Relaxed structures: bilayer PdSeO3

The layers stand free in vacuum.

One layer alone (6 O, 2 Pd and 2 Se atoms), relaxed in r2SCAN+rVV10:
10
Lattice="3.8835 0 0 0 6.3503 0 0 0 25.92" pbc="T T F"
Se 2.649 4.763 14.02
O 1.671 3.412 14.248
O 1.671 6.114 14.248
O 3.433 4.763 15.642
Pd 0.726 0 16.019
Pd 0.726 3.175 16.019
O 1.903 1.588 16.396
O 3.665 0.236 17.79
O 3.665 2.939 17.79
Se 2.686 1.588 18.018
